Relaxed structures from a DFT study of CoH(PF2)(PF3) adsorbed on Al/Co-terminated CoAl(110)

They can include metastable forms and reference structures, such as a clean host or a free molecule. Learned potentials proposed many of the starting structures, and made any amorphous part.

A slab (Al32Co33F5HP2), relaxed in rev-vdW-DF2 with the first 32 atoms held:
73
Lattice="9.8332 0 0 -3.2777 9.2708 0 0 0 25" pbc="T T F"
Al 0 0 6
Co 2.458 0 6
Al 4.917 0 6
Co 7.375 0 6
Co -0.819 2.318 6
Al 1.639 2.318 6
Co 4.097 2.318 6
Al 6.555 2.318 6
Al -1.639 4.635 6
Co 0.819 4.635 6
Al 3.278 4.635 6
Co 5.736 4.635 6
Co -2.458 6.953 6
Al 0 6.953 6
Co 2.458 6.953 6
Al 4.917 6.953 6
Co 0.819 1.159 8.007
Al 3.278 1.159 8.007
Co 5.736 1.159 8.007
Al 8.194 1.159 8.007
Al 0 3.477 8.007
Co 2.458 3.477 8.007
Al 4.917 3.477 8.007
Co 7.375 3.477 8.007
Co -0.819 5.794 8.007
Al 1.639 5.794 8.007
Co 4.097 5.794 8.007
Al 6.555 5.794 8.007
Al -1.639 8.112 8.007
Co 0.819 8.112 8.007
Al 3.278 8.112 8.007
Co 5.736 8.112 8.007
Al 0.003 0.009 10.028
Co 2.462 0.001 10.001
Co 7.358 0.007 10.009
Co -0.809 2.331 9.988
Al 1.651 2.323 10.008
Co 4.131 2.295 10.021
Al 6.568 2.326 10.033
Co 0.817 4.636 9.984
Al 3.277 4.621 10.003
Co 5.737 4.633 10.003
Al -1.639 4.651 10.009
Al -0.014 6.947 10.008
Co 2.45 6.936 9.987
Al 4.913 6.949 10.038
Co 7.349 6.974 10.012
Al 1.638 9.257 10.035
Co 0.873 1.194 11.935
Co 2.476 3.469 11.928
Co 7.399 3.536 11.937
Co 4.079 5.718 11.934
Co -0.834 5.801 11.939
Co 0.772 8.07 11.933
Al 8.261 1.228 12.029
Al 3.229 7.993 12.045
Co 5.742 8.152 12.016
Co 5.779 1.134 12.091
Al 3.295 1.162 12.123
Al 0.027 3.505 12.141
Al 4.925 3.455 12.133
Al 1.611 5.755 12.144
Al 6.541 5.822 12.148
Al -1.655 8.111 12.147
H 5.645 8.487 13.589
Co 4.128 9.098 13.836
P 5.763 1.052 14.177
F 4.49 0.524 15
F 5.957 2.368 15.073
P 3.995 7.895 15.488
F 4.892 6.599 15.59
F 2.61 7.216 15.821
F 4.302 8.484 16.92

A slab (Al32Co33F5HP2), relaxed in rev-vdW-DF2 with the first 32 atoms held:
73
Lattice="9.8332 0 0 -3.2777 9.2708 0 0 0 25" pbc="T T F"
Al 0 0 6
Co 2.458 0 6
Al 4.917 0 6
Co 7.375 0 6
Co -0.819 2.318 6
Al 1.639 2.318 6
Co 4.097 2.318 6
Al 6.555 2.318 6
Al -1.639 4.635 6
Co 0.819 4.635 6
Al 3.278 4.635 6
Co 5.736 4.635 6
Co -2.458 6.953 6
Al 0 6.953 6
Co 2.458 6.953 6
Al 4.917 6.953 6
Co 0.819 1.159 8.007
Al 3.278 1.159 8.007
Co 5.736 1.159 8.007
Al 8.194 1.159 8.007
Al 0 3.477 8.007
Co 2.458 3.477 8.007
Al 4.917 3.477 8.007
Co 7.375 3.477 8.007
Co -0.819 5.794 8.007
Al 1.639 5.794 8.007
Co 4.097 5.794 8.007
Al 6.555 5.794 8.007
Al -1.639 8.112 8.007
Co 0.819 8.112 8.007
Al 3.278 8.112 8.007
Co 5.736 8.112 8.007
Al 0.014 0.021 9.983
Co 2.459 0.004 9.994
Co -0.817 2.322 9.992
Al 1.639 2.321 10.021
Co 4.092 2.314 9.991
Al 6.554 2.313 10.009
Co 0.818 4.633 9.993
Al 3.268 4.624 10.015
Al 8.189 4.64 10.01
Co 5.722 4.652 10.028
Co 2.474 6.942 10.019
Al -0.004 6.955 10.013
Co 7.354 6.964 10.019
Al 1.643 9.266 10.007
Co 4.115 9.261 10.005
Al 4.912 6.949 10.054
Co 5.723 1.135 11.93
Co 0.812 1.159 11.925
Co 2.452 3.475 11.947
Co 7.379 3.479 11.925
Co -0.824 5.785 11.929
Co 0.828 8.124 11.933
Co 5.771 8.211 11.968
Al 3.269 1.154 12.142
Al 8.156 1.19 12.115
Al 4.944 3.425 12.083
Al -0.005 3.475 12.139
Co 4.015 5.709 12.085
Al 1.586 5.811 12.107
Al -1.611 8.092 12.116
Al 6.579 5.782 12.204
Al 3.284 8.114 12.162
H 5.975 8.529 13.521
Co 5.342 7.017 13.906
P 3.999 5.492 14.163
F 4.39 4.124 14.916
F 2.68 5.735 15.047
P 6.266 6.935 15.718
F -2.248 7.784 15.932
F 6.817 5.554 16.247
F 5.506 7.378 17.03

A slab (Al32Co33F5HP2), relaxed in rev-vdW-DF2 with the first 32 atoms held:
73
Lattice="9.8332 0 0 -3.2777 9.2708 0 0 0 25" pbc="T T F"
Al 0 0 6
Co 2.458 0 6
Al 4.917 0 6
Co 7.375 0 6
Co -0.819 2.318 6
Al 1.639 2.318 6
Co 4.097 2.318 6
Al 6.555 2.318 6
Al -1.639 4.635 6
Co 0.819 4.635 6
Al 3.278 4.635 6
Co 5.736 4.635 6
Co -2.458 6.953 6
Al 0 6.953 6
Co 2.458 6.953 6
Al 4.917 6.953 6
Co 0.819 1.159 8.007
Al 3.278 1.159 8.007
Co 5.736 1.159 8.007
Al 8.194 1.159 8.007
Al 0 3.477 8.007
Co 2.458 3.477 8.007
Al 4.917 3.477 8.007
Co 7.375 3.477 8.007
Co -0.819 5.794 8.007
Al 1.639 5.794 8.007
Co 4.097 5.794 8.007
Al 6.555 5.794 8.007
Al -1.639 8.112 8.007
Co 0.819 8.112 8.007
Al 3.278 8.112 8.007
Co 5.736 8.112 8.007
Al 0.012 0.005 9.994
Al 4.914 0.002 10.023
Co 7.382 0.029 9.966
Al 1.628 2.315 10.015
Co 4.101 2.315 10.012
Al 6.546 2.327 10.042
Co 9.003 2.32 9.993
Co 0.81 4.632 9.996
Al 3.275 4.636 10.038
Co 5.711 4.642 10.027
Al 8.181 4.63 10.006
Co 2.458 6.944 9.985
Al 4.937 6.941 10.03
Co -2.45 6.952 10.002
Al -0.002 6.951 10.033
Co -0.802 9.261 10.012
Co 0.79 1.132 11.935
Co 2.434 3.459 11.932
Co -0.876 5.762 11.934
Al 3.431 8.144 11.892
Co 5.824 8.167 11.926
Co 7.364 3.504 11.952
Co 0.861 8.138 12.007
Co 5.66 1.098 12.059
Al 3.213 1.181 12.118
Al -0.019 3.442 12.143
Al 1.549 5.753 12.095
Co 4.055 5.793 12.071
Al 8.167 1.193 12.15
Al 4.911 3.458 12.161
Al 6.519 5.812 12.153
Al -1.596 8.106 12.157
H 3.736 5.891 13.675
Co 2.551 7.041 13.749
P 2.079 9.18 13.847
F 4.095 0.341 14.787
F 6.445 0.316 14.997
P 1.513 6.43 15.436
F -0.031 6.747 15.551
F 1.432 4.886 15.767
F 1.947 6.946 16.861

A slab (Al32Co33F5HP2), relaxed in rev-vdW-DF2 with the first 32 atoms held:
73
Lattice="9.8332 0 0 -3.2777 9.2708 0 0 0 25" pbc="T T F"
Al 0 0 6
Co 2.458 0 6
Al 4.917 0 6
Co 7.375 0 6
Co -0.819 2.318 6
Al 1.639 2.318 6
Co 4.097 2.318 6
Al 6.555 2.318 6
Al -1.639 4.635 6
Co 0.819 4.635 6
Al 3.278 4.635 6
Co 5.736 4.635 6
Co -2.458 6.953 6
Al 0 6.953 6
Co 2.458 6.953 6
Al 4.917 6.953 6
Co 0.819 1.159 8.007
Al 3.278 1.159 8.007
Co 5.736 1.159 8.007
Al 8.194 1.159 8.007
Al 0 3.477 8.007
Co 2.458 3.477 8.007
Al 4.917 3.477 8.007
Co 7.375 3.477 8.007
Co -0.819 5.794 8.007
Al 1.639 5.794 8.007
Co 4.097 5.794 8.007
Al 6.555 5.794 8.007
Al -1.639 8.112 8.007
Co 0.819 8.112 8.007
Al 3.278 8.112 8.007
Co 5.736 8.112 8.007
Co 2.438 0.008 10.028
Al 4.92 0.002 10.01
Co -0.804 2.307 10.019
Al 1.646 2.33 10.015
Co 4.099 2.324 9.991
Al 6.561 2.315 10.007
Co 0.821 4.638 9.993
Al 3.274 4.634 10.021
Co 5.733 4.634 9.994
Al 8.191 4.638 10.013
Co 2.455 6.95 9.992
Al 4.902 6.933 9.983
Al -0.006 6.956 10.01
Co 7.358 6.97 10.019
Co 4.112 9.257 10.005
Al 0.003 0.006 10.054
Co 5.754 1.178 11.93
Co 2.458 3.483 11.947
Co 7.366 3.465 11.933
Co -0.812 5.802 11.929
Co 4.095 5.801 11.925
Co 0.819 8.107 11.925
Co 5.655 8.047 11.967
Al 3.336 1.151 12.083
Co 0.873 1.264 12.086
Al -0.033 3.521 12.107
Al 4.918 3.486 12.142
Al 1.639 5.799 12.139
Al 6.583 5.774 12.116
Al 3.236 8.138 12.115
Al 8.195 1.153 12.163
Al -1.619 8.094 12.206
H 5.426 7.745 13.521
Co 6.634 8.852 13.906
P 1.076 1.351 14.164
F 2.499 1.429 14.912
F 0.417 2.519 15.049
P 6.987 7.996 15.719
F 6.75 6.438 15.866
F -1.405 8.051 16.355
F 6.173 8.46 16.991

A slab (Al32Co33F5HP2), relaxed in rev-vdW-DF2 with the first 32 atoms held:
73
Lattice="9.8332 0 0 -3.2777 9.2708 0 0 0 25" pbc="T T F"
Al 0 0 6
Co 2.458 0 6
Al 4.917 0 6
Co 7.375 0 6
Co -0.819 2.318 6
Al 1.639 2.318 6
Co 4.097 2.318 6
Al 6.555 2.318 6
Al -1.639 4.635 6
Co 0.819 4.635 6
Al 3.278 4.635 6
Co 5.736 4.635 6
Co -2.458 6.953 6
Al 0 6.953 6
Co 2.458 6.953 6
Al 4.917 6.953 6
Co 0.819 1.159 8.007
Al 3.278 1.159 8.007
Co 5.736 1.159 8.007
Al 8.194 1.159 8.007
Al 0 3.477 8.007
Co 2.458 3.477 8.007
Al 4.917 3.477 8.007
Co 7.375 3.477 8.007
Co -0.819 5.794 8.007
Al 1.639 5.794 8.007
Co 4.097 5.794 8.007
Al 6.555 5.794 8.007
Al -1.639 8.112 8.007
Co 0.819 8.112 8.007
Al 3.278 8.112 8.007
Co 5.736 8.112 8.007
Al 0.001 0.015 10.003
Co 2.46 -0.001 9.984
Co 7.374 0.003 10.003
Al 1.626 2.312 10.008
Co 4.086 2.304 9.987
Al 6.542 2.31 10.033
Co 8.979 2.341 10.021
Al -1.638 4.649 10.035
Co 0.816 4.634 10.001
Al 3.274 4.626 10.028
Co 5.753 4.628 10.009
Co 2.484 6.933 10.012
Co -2.451 6.97 9.987
Al 0.013 6.959 10.008
Al 4.92 6.957 10.038
Al 1.639 9.255 10.009
Co 5.712 1.099 11.937
Co 0.801 1.166 11.928
Co 2.404 3.442 11.935
Co -0.773 5.836 11.933
Co 0.833 8.105 11.939
Co 5.754 8.188 11.934
Al 4.85 3.407 12.028
Co 4.09 5.754 12.015
Al 6.604 5.914 12.047
Al 3.25 1.13 12.141
Al 8.185 1.18 12.133
Al -0.017 3.473 12.122
Co 7.332 3.502 12.091
Al 1.655 5.795 12.147
Al 3.292 8.084 12.148
Al -1.612 8.152 12.144
H 4.186 5.411 13.586
Co 5.704 4.803 13.836
P 7.351 3.586 14.177
F -1.21 4.12 14.998
F 7.166 2.269 15.074
P 5.813 5.99 15.501
F 4.908 7.28 15.607
F 7.19 6.672 15.859
F 5.491 5.383 16.922
